Relaxed structures: I-43m Li3NbO4(110) on F-43m NbRuSb(110)

1 cell of Li3NbO4(110) on 2 of NbRuSb(110), with [1-11] along [1-1-2]; the film is strained by +4.0% and +4.0% in the plane and −1.7% along its normal. The learned potential PET-MAD placed the film on the substrate, for up to three pairs of terminations. DFT then relaxed up to 6 Å on each side of the interface, with the rest of the substrate held and the rest of the film rigid, and the same atoms of each slab alone.

The interface (36 Li, 34 Nb, 48 O, 22 Ru and 22 Sb atoms), relaxed in r2SCAN+rVV10:
162
Lattice="4.3486 6.1499 0 -4.3486 6.1499 0 0 0 56" pbc="T T F"
Sb -0.001 3.187 7.329
Sb -0.001 9.337 7.329
Nb 0 0.055 7.616
Nb 0 6.205 7.616
Ru -2.171 7.686 7.639
Ru 2.178 7.686 7.639
Ru 0 4.665 9.644
Nb -2.174 9.214 9.585
Nb 2.175 9.214 9.585
Ru 0 10.815 9.644
Sb -2.174 6.14 9.71
Sb 2.175 6.14 9.71
Nb 0 0.014 11.847
Sb 0 3.084 11.803
Nb 0 6.164 11.847
Ru -2.175 7.693 11.847
Ru 2.173 7.693 11.847
Sb 0 9.234 11.803
Nb -2.174 3.075 13.994
Nb 2.174 3.075 13.994
Ru 0 4.612 13.994
Sb -2.174 6.15 13.994
Sb 2.174 6.15 13.994
Ru 0 10.762 13.994
Nb 0 0 16.168
Sb 0 3.075 16.168
Nb 0 6.15 16.168
Ru -2.174 7.687 16.168
Ru 2.174 7.687 16.168
Sb 0 9.225 16.168
Nb -2.174 3.075 18.343
Nb 2.174 3.075 18.343
Ru 0 4.612 18.343
Sb -2.174 6.15 18.343
Sb 2.174 6.15 18.343
Ru 0 10.762 18.343
Nb 0 0 20.517
Sb 0 3.075 20.517
Nb 0 6.15 20.517
Ru -2.174 7.687 20.517
Ru 2.174 7.687 20.517
Sb 0 9.225 20.517
Nb -2.174 3.075 22.691
Nb 2.174 3.075 22.691
Ru 0 4.612 22.691
Sb -2.174 6.15 22.691
Sb 2.174 6.15 22.691
Ru 0 10.762 22.691
Nb 0.002 6.16 24.847
Ru -2.177 7.69 24.841
Ru 2.181 7.688 24.848
Sb 0.001 3.085 24.868
Sb 0.002 9.236 24.889
Nb 0.002 12.289 24.857
Sb -2.205 6.103 26.965
Sb 2.223 6.117 26.985
Nb -2.131 3.051 27.079
Nb 2.134 3.076 27.059
Ru 0.005 4.655 27.054
Ru 0.004 10.736 27.107
Ru -2.187 7.653 29.023
Ru 2.235 7.719 29.025
Nb 0.022 6.173 29.056
Nb 0.03 0.216 29.23
Sb -0.002 9.075 29.152
Sb 0.035 3.26 29.419
O 0.019 12.119 31.161
Li -2.387 6.21 31.429
Li -2.075 9.078 31.512
O -0.17 9.32 31.668
Li -0.191 1.493 32.513
Li 0.426 7.808 32.566
Nb -0.258 10.862 32.638
O -2.555 7.736 32.739
O 2.234 4.746 32.826
O -2.366 4.931 32.896
Li 0.28 4.927 32.908
O 2.276 8.076 32.924
O -0.218 6.53 34.013
O -0.022 0.103 34.145
Nb -2.016 3.291 34.157
O -0.157 3.585 34.249
Li 2.231 6.507 34.196
Nb -2.1 6.651 34.202
Li 1.837 3.412 34.293
O 0.169 9.71 34.307
O -2.352 5.107 35.548
O -2.258 7.978 35.542
Li 0.196 5.072 35.603
O 2.306 5.022 35.666
Li 0.061 8.129 35.717
O 2.179 8.273 35.653
Li -0.034 2.086 35.845
Nb -0.158 11.192 35.875
Li 2.109 3.382 37.029
Li 2.104 6.71 37.034
O 0.01 0.339 37.063
O 0.008 9.745 37.059
Li -2.239 3.38 37.227
O 0.007 3.595 37.197
O 0.012 6.492 37.192
Li -2.242 6.71 37.218
Nb -0.153 5.045 38.386
Li 0.027 1.892 38.464
Li 0.014 8.201 38.454
O -2.032 5.043 38.606
O 2.114 7.998 38.64
O -2.22 8.249 38.638
Li 0.164 11.204 38.648
O 2.024 5.054 38.7
O -0.181 0.409 40.032
Nb 2.289 3.357 40.034
Li -2.347 3.516 40.029
O 0.126 3.673 40.034
O 0.102 6.403 40.033
Li -2.334 6.562 40.031
Nb 2.284 6.737 40.033
O -0.177 9.698 40.033
O 2.023 5.055 41.364
O 2.115 7.996 41.427
O -2.217 8.249 41.43
Li 0.167 11.204 41.414
O -2.034 5.044 41.459
Li 0.03 1.894 41.596
Li 0.015 8.2 41.606
Nb -0.156 5.044 41.678
Li -2.24 3.382 42.839
Li -2.244 6.71 42.845
O 0.008 3.595 42.87
O 0.01 6.489 42.874
O 0.012 0.342 43.003
Li 2.11 3.38 43.038
Li 2.107 6.71 43.028
O 0.007 9.745 43.008
Li -0.033 2.09 44.207
Nb -0.153 11.198 44.201
Li 0.091 8.143 44.327
O 2.308 5.035 44.397
Li 0.161 5.09 44.419
O 2.192 8.289 44.395
O -2.336 5.126 44.514
O -2.285 8.01 44.516
Li 1.874 3.496 45.706
O -0.142 3.61 45.795
Nb -2.131 6.685 45.845
O 0.196 9.708 45.792
O 0.002 0.135 45.887
Nb -2.01 3.321 45.879
Li 2.279 6.504 45.889
O -0.237 6.588 45.992
Li 0.351 5.032 46.953
O 2.257 8.119 47.122
O 2.218 4.739 47.247
O -2.338 4.963 47.195
Li 0.305 8.079 47.239
Li -0.214 1.433 47.434
O -2.513 7.766 47.354
Nb -0.233 10.902 47.563
Li -2.095 9.249 48.317
O -0.26 9.351 48.531
Li -2.537 6.278 48.569
O -4.338 6.136 48.728

The strained slab of I-43m Li3NbO4(110) alone (36 Li, 12 Nb and 48 O atoms), relaxed in r2SCAN+rVV10:
96
Lattice="4.3486 6.1499 0 -4.3486 6.1499 0 0 0 30.72" pbc="T T F"
O 0.021 0.053 6.663
Li -2.52 6.342 6.791
O -0.223 9.43 6.864
Li -2.063 9.317 7.065
Nb -0.218 10.978 7.836
Li -0.198 1.508 7.936
O -2.484 7.821 8.025
O 2.238 4.801 8.144
Li 0.321 8.127 8.132
O -2.32 5.027 8.192
O 2.268 8.184 8.266
Li 0.368 5.097 8.419
O -0.216 6.644 9.408
O 0.023 0.2 9.506
Nb -1.995 3.386 9.505
Li 2.295 6.6 9.525
Nb -2.112 6.74 9.539
O -0.126 3.68 9.592
O 0.217 9.773 9.606
Li 1.887 3.556 9.679
O -2.312 5.184 10.874
O -2.267 8.066 10.868
O 2.331 5.09 10.99
Li 0.174 5.155 10.966
Li 0.106 8.184 11.045
O 2.217 8.344 10.987
Li -0.016 2.143 11.172
Nb -0.133 11.249 11.19
O 0.032 0.394 12.391
Li 2.13 3.436 12.356
Li 2.126 6.765 12.361
O 0.03 9.799 12.387
O 0.029 3.649 12.524
O 0.033 6.546 12.52
Li -2.22 6.764 12.545
Li -2.217 3.435 12.555
Nb -0.131 5.099 13.714
Li 0.049 1.946 13.791
Li 0.036 8.255 13.781
O -2.01 5.097 13.934
O 2.046 5.109 14.027
O 2.135 8.052 13.967
O -2.198 8.303 13.966
Li 0.186 11.258 13.976
O -0.159 0.463 15.36
Nb 2.311 3.412 15.361
Li -2.325 3.571 15.356
O 0.147 3.727 15.362
O 0.124 6.458 15.361
Li -2.312 6.616 15.358
Nb 2.305 6.791 15.36
O -0.155 9.752 15.36
O 2.045 5.109 16.691
Li 0.188 11.258 16.741
O -2.012 5.098 16.786
O 2.137 8.05 16.755
O -2.196 8.303 16.758
Li 0.051 1.948 16.924
Li 0.037 8.254 16.934
Nb -0.134 5.098 17.005
Li -2.218 3.436 18.167
O 0.03 3.65 18.197
O 0.032 6.543 18.201
Li -2.223 6.765 18.172
O 0.033 0.396 18.331
O 0.029 9.799 18.335
Li 2.132 3.435 18.366
Li 2.128 6.764 18.356
Li -0.011 2.144 19.535
Nb -0.132 11.252 19.529
Li 0.183 5.144 19.747
O 2.33 5.089 19.724
Li 0.113 8.197 19.654
O 2.214 8.343 19.723
O -2.314 5.18 19.841
O -2.263 8.065 19.844
Li 1.896 3.55 21.034
O -0.12 3.665 21.122
O 0.218 9.762 21.119
O 0.024 0.189 21.214
Nb -1.988 3.375 21.207
Li 2.3 6.559 21.217
Nb -2.109 6.739 21.172
O -0.215 6.642 21.32
Li 0.373 5.086 22.28
O 2.279 8.173 22.449
O -2.316 5.017 22.522
O 2.24 4.794 22.575
Li 0.327 8.133 22.566
O -2.491 7.82 22.681
Li -0.192 1.487 22.762
Nb -0.211 10.957 22.89
Li -2.073 9.303 23.645
Li -2.516 6.332 23.896
O -0.238 9.405 23.858
O -4.316 6.191 24.056

The interface (36 Li, 34 Nb, 48 O, 22 Ru and 22 Sb atoms), relaxed in r2SCAN+rVV10:
162
Lattice="4.3486 6.1499 0 -4.3486 6.1499 0 0 0 56" pbc="T T F"
Sb -0.001 3.187 7.365
Sb -0.001 9.337 7.365
Nb 0 0.055 7.652
Nb 0 6.205 7.652
Ru -2.171 7.686 7.675
Ru 2.178 7.686 7.675
Nb -2.174 9.214 9.621
Nb 2.175 9.214 9.621
Ru 0 4.665 9.68
Sb -2.174 6.14 9.746
Sb 2.175 6.14 9.746
Ru 0 10.815 9.68
Sb 0 3.084 11.839
Sb 0 9.234 11.839
Nb 0 0.014 11.883
Nb 0 6.164 11.883
Ru -2.175 7.693 11.883
Ru 2.173 7.693 11.883
Nb -2.174 3.075 14.03
Nb 2.174 3.075 14.03
Ru 0 4.612 14.03
Sb -2.174 6.15 14.03
Sb 2.174 6.15 14.03
Ru 0 10.762 14.03
Nb 0 0 16.204
Sb 0 3.075 16.204
Nb 0 6.15 16.204
Ru -2.174 7.687 16.204
Ru 2.174 7.687 16.204
Sb 0 9.225 16.204
Nb -2.174 3.075 18.379
Nb 2.174 3.075 18.379
Ru 0 4.612 18.379
Sb -2.174 6.15 18.379
Sb 2.174 6.15 18.379
Ru 0 10.762 18.379
Nb 0 0 20.553
Sb 0 3.075 20.553
Nb 0 6.15 20.553
Ru -2.174 7.687 20.553
Ru 2.174 7.687 20.553
Sb 0 9.225 20.553
Nb -2.174 3.075 22.727
Nb 2.174 3.075 22.727
Ru 0 4.612 22.727
Sb -2.174 6.15 22.727
Sb 2.174 6.15 22.727
Ru 0 10.762 22.727
Sb 0.003 3.082 24.903
Nb 0 6.156 24.885
Ru -2.178 7.684 24.883
Ru 2.18 7.687 24.878
Sb 0 9.233 24.925
Nb 0 12.286 24.894
Sb -2.217 6.101 27.015
Sb 2.208 6.095 26.999
Nb 2.138 3.047 27.118
Nb -2.124 3.065 27.096
Ru 0 4.644 27.099
Ru 0 10.728 27.146
Ru -2.232 7.722 29.043
Nb -0.023 6.157 29.102
Ru 2.197 7.628 29.056
Sb 0.034 9.056 29.178
Nb -0.027 0.223 29.272
Sb -0.052 3.248 29.476
O -0.036 12.176 31.223
Li -2.01 9.1 31.545
Li 2.378 6.518 31.584
O -0.104 9.303 31.644
Nb -0.058 10.841 32.613
Li 0.046 1.596 32.835
O 2.368 4.804 32.804
Li 0.362 4.81 32.932
O -2.33 7.796 32.905
Li 0.225 7.91 32.892
O -2.322 4.776 32.97
O 2.275 7.887 32.951
O -0.135 6.326 34.109
Nb -1.962 3.109 34.22
O -0.081 3.338 34.183
O -4.226 6.153 34.222
Nb -2.027 6.488 34.19
Li 2.05 3.238 34.282
Li 2.282 6.32 34.276
O 0.202 9.509 34.288
O -2.267 4.821 35.583
Li 0.264 4.838 35.622
O -2.152 7.712 35.64
O 2.413 4.792 35.677
O 2.253 8.047 35.675
Li 0.09 7.836 35.796
Li 0.087 1.796 35.868
Nb -0.047 10.941 35.907
Li 2.197 3.132 37.061
O -4.251 6.24 37.096
Li 2.192 6.461 37.067
O 0.097 9.496 37.092
O 0.095 3.345 37.23
O 0.1 6.243 37.225
Li -2.151 3.131 37.26
Li -2.154 6.46 37.25
Nb -0.065 4.795 38.419
Li 0.116 1.642 38.496
Li 0.102 7.951 38.486
O -1.944 4.793 38.639
O 2.112 4.805 38.733
O 2.202 7.748 38.672
O -2.132 7.999 38.671
Li 0.253 10.954 38.681
O -0.093 0.159 40.065
Li -2.259 3.267 40.062
O 0.214 3.423 40.067
O 0.19 6.154 40.066
Li -2.245 6.312 40.064
Nb 2.372 6.487 40.066
Nb -1.971 9.258 40.066
O -0.089 9.448 40.066
O 2.111 4.805 41.396
Li 0.255 10.954 41.446
O -1.946 4.794 41.491
O 2.203 7.746 41.46
O -2.129 8 41.463
Li 0.118 1.644 41.629
Li 0.103 7.95 41.639
Nb -0.067 4.794 41.711
Li -2.152 3.132 42.872
O 0.097 3.346 42.902
O 0.098 6.24 42.906
Li -2.156 6.461 42.877
O -4.249 6.243 43.036
O 0.096 9.495 43.04
Li 2.198 3.131 43.071
Li 2.195 6.46 43.061
Nb -0.053 10.945 44.236
Li 0.098 1.771 44.277
Li 0.104 7.822 44.287
O -2.241 4.797 44.545
Li 0.223 4.797 44.46
O 2.407 4.795 44.457
O -2.125 7.719 44.459
O 2.232 8.023 44.458
Li 2.199 3.267 45.825
Li 2.214 6.323 45.825
Nb -1.994 3.098 45.895
O -0.102 3.289 45.95
O -4.168 6.186 45.861
Nb -1.998 6.492 45.894
O 0.185 9.55 45.861
O -0.105 6.307 45.952
Li 0.453 4.797 46.98
Li 0.119 1.521 47.225
O -2.299 4.794 47.178
O -2.204 7.824 47.19
O 2.155 7.912 47.188
Li 0.121 8.063 47.221
O 2.347 4.793 47.392
Nb 0.028 10.94 47.653
Li 2.445 6.524 48.398
Li -1.905 9.208 48.398
O -0.089 0.16 48.653
O -0.092 9.42 48.651

The strained slab of I-43m Li3NbO4(110) alone (36 Li, 12 Nb and 48 O atoms), relaxed in r2SCAN+rVV10:
96
Lattice="4.3486 6.1499 0 -4.3486 6.1499 0 0 0 30.24" pbc="T T F"
O -0.088 0.152 6.533
O -0.088 9.415 6.542
Li 2.441 6.527 6.759
Li -1.91 9.201 6.763
Nb 0.015 10.937 7.54
O 2.347 4.791 7.795
Li 0.1 1.534 7.95
O -2.31 4.793 8.01
O -2.222 7.821 7.992
O 2.157 7.915 7.992
Li 0.118 8.044 7.963
Li 0.452 4.802 8.194
O -0.111 3.299 9.235
O -0.122 6.306 9.226
Nb -2.003 3.101 9.286
O -4.188 6.183 9.323
Nb -2.014 6.487 9.282
O 0.177 9.542 9.327
Li 2.199 3.254 9.355
Li 2.261 6.327 9.354
O -2.253 4.795 10.642
Li 0.234 4.797 10.719
O 2.406 4.789 10.726
O -2.131 7.709 10.724
O 2.233 8.025 10.725
Li 0.089 1.773 10.9
Li 0.095 7.808 10.883
Nb -0.053 10.936 10.953
Li 2.193 3.125 12.12
Li 2.189 6.454 12.126
O -4.255 6.232 12.155
O 0.093 9.489 12.151
Li -2.154 3.124 12.319
O 0.092 3.338 12.289
O 0.096 6.235 12.284
Li -2.158 6.453 12.309
Nb -0.069 4.788 13.478
Li 0.098 7.944 13.546
Li 0.112 1.635 13.555
O -1.948 4.786 13.698
O 2.198 7.741 13.731
O -2.135 7.992 13.73
Li 0.249 10.947 13.74
O 2.108 4.798 13.791
O -0.097 0.152 15.124
Li -2.263 3.26 15.121
O 0.21 3.416 15.126
O 0.186 6.147 15.125
Li -2.249 6.305 15.123
Nb 2.368 6.48 15.125
Nb -1.975 9.251 15.125
O -0.093 9.441 15.125
O 2.108 4.798 16.455
O 2.2 7.739 16.519
O -2.133 7.993 16.522
Li 0.251 10.947 16.505
O -1.95 4.787 16.55
Li 0.114 1.637 16.688
Li 0.099 7.943 16.698
Nb -0.071 4.787 16.77
Li -2.156 3.125 17.931
Li -2.16 6.454 17.936
O 0.093 3.339 17.962
O 0.094 6.232 17.965
Li 2.194 3.124 18.13
O -4.253 6.236 18.095
Li 2.191 6.453 18.12
O 0.092 9.488 18.099
Li 0.094 1.764 19.336
Li 0.1 7.815 19.346
Nb -0.057 10.938 19.296
Li 0.219 4.79 19.519
O 2.403 4.787 19.516
O -2.129 7.712 19.519
O 2.228 8.016 19.517
O -2.245 4.79 19.604
Li 2.196 3.26 20.884
O -4.172 6.179 20.92
Li 2.21 6.316 20.884
O 0.181 9.543 20.92
Nb -1.998 3.091 20.954
O -0.106 3.282 21.009
O -0.109 6.3 21.011
Nb -2.002 6.485 20.953
Li 0.449 4.79 22.039
O -2.302 4.787 22.237
O -2.207 7.817 22.249
O 2.151 7.905 22.247
Li 0.115 1.514 22.284
Li 0.117 8.056 22.28
O 2.343 4.786 22.451
Nb 0.024 10.933 22.712
Li 2.441 6.517 23.457
Li -1.908 9.201 23.457
O -0.093 0.152 23.712
O -0.096 9.413 23.711
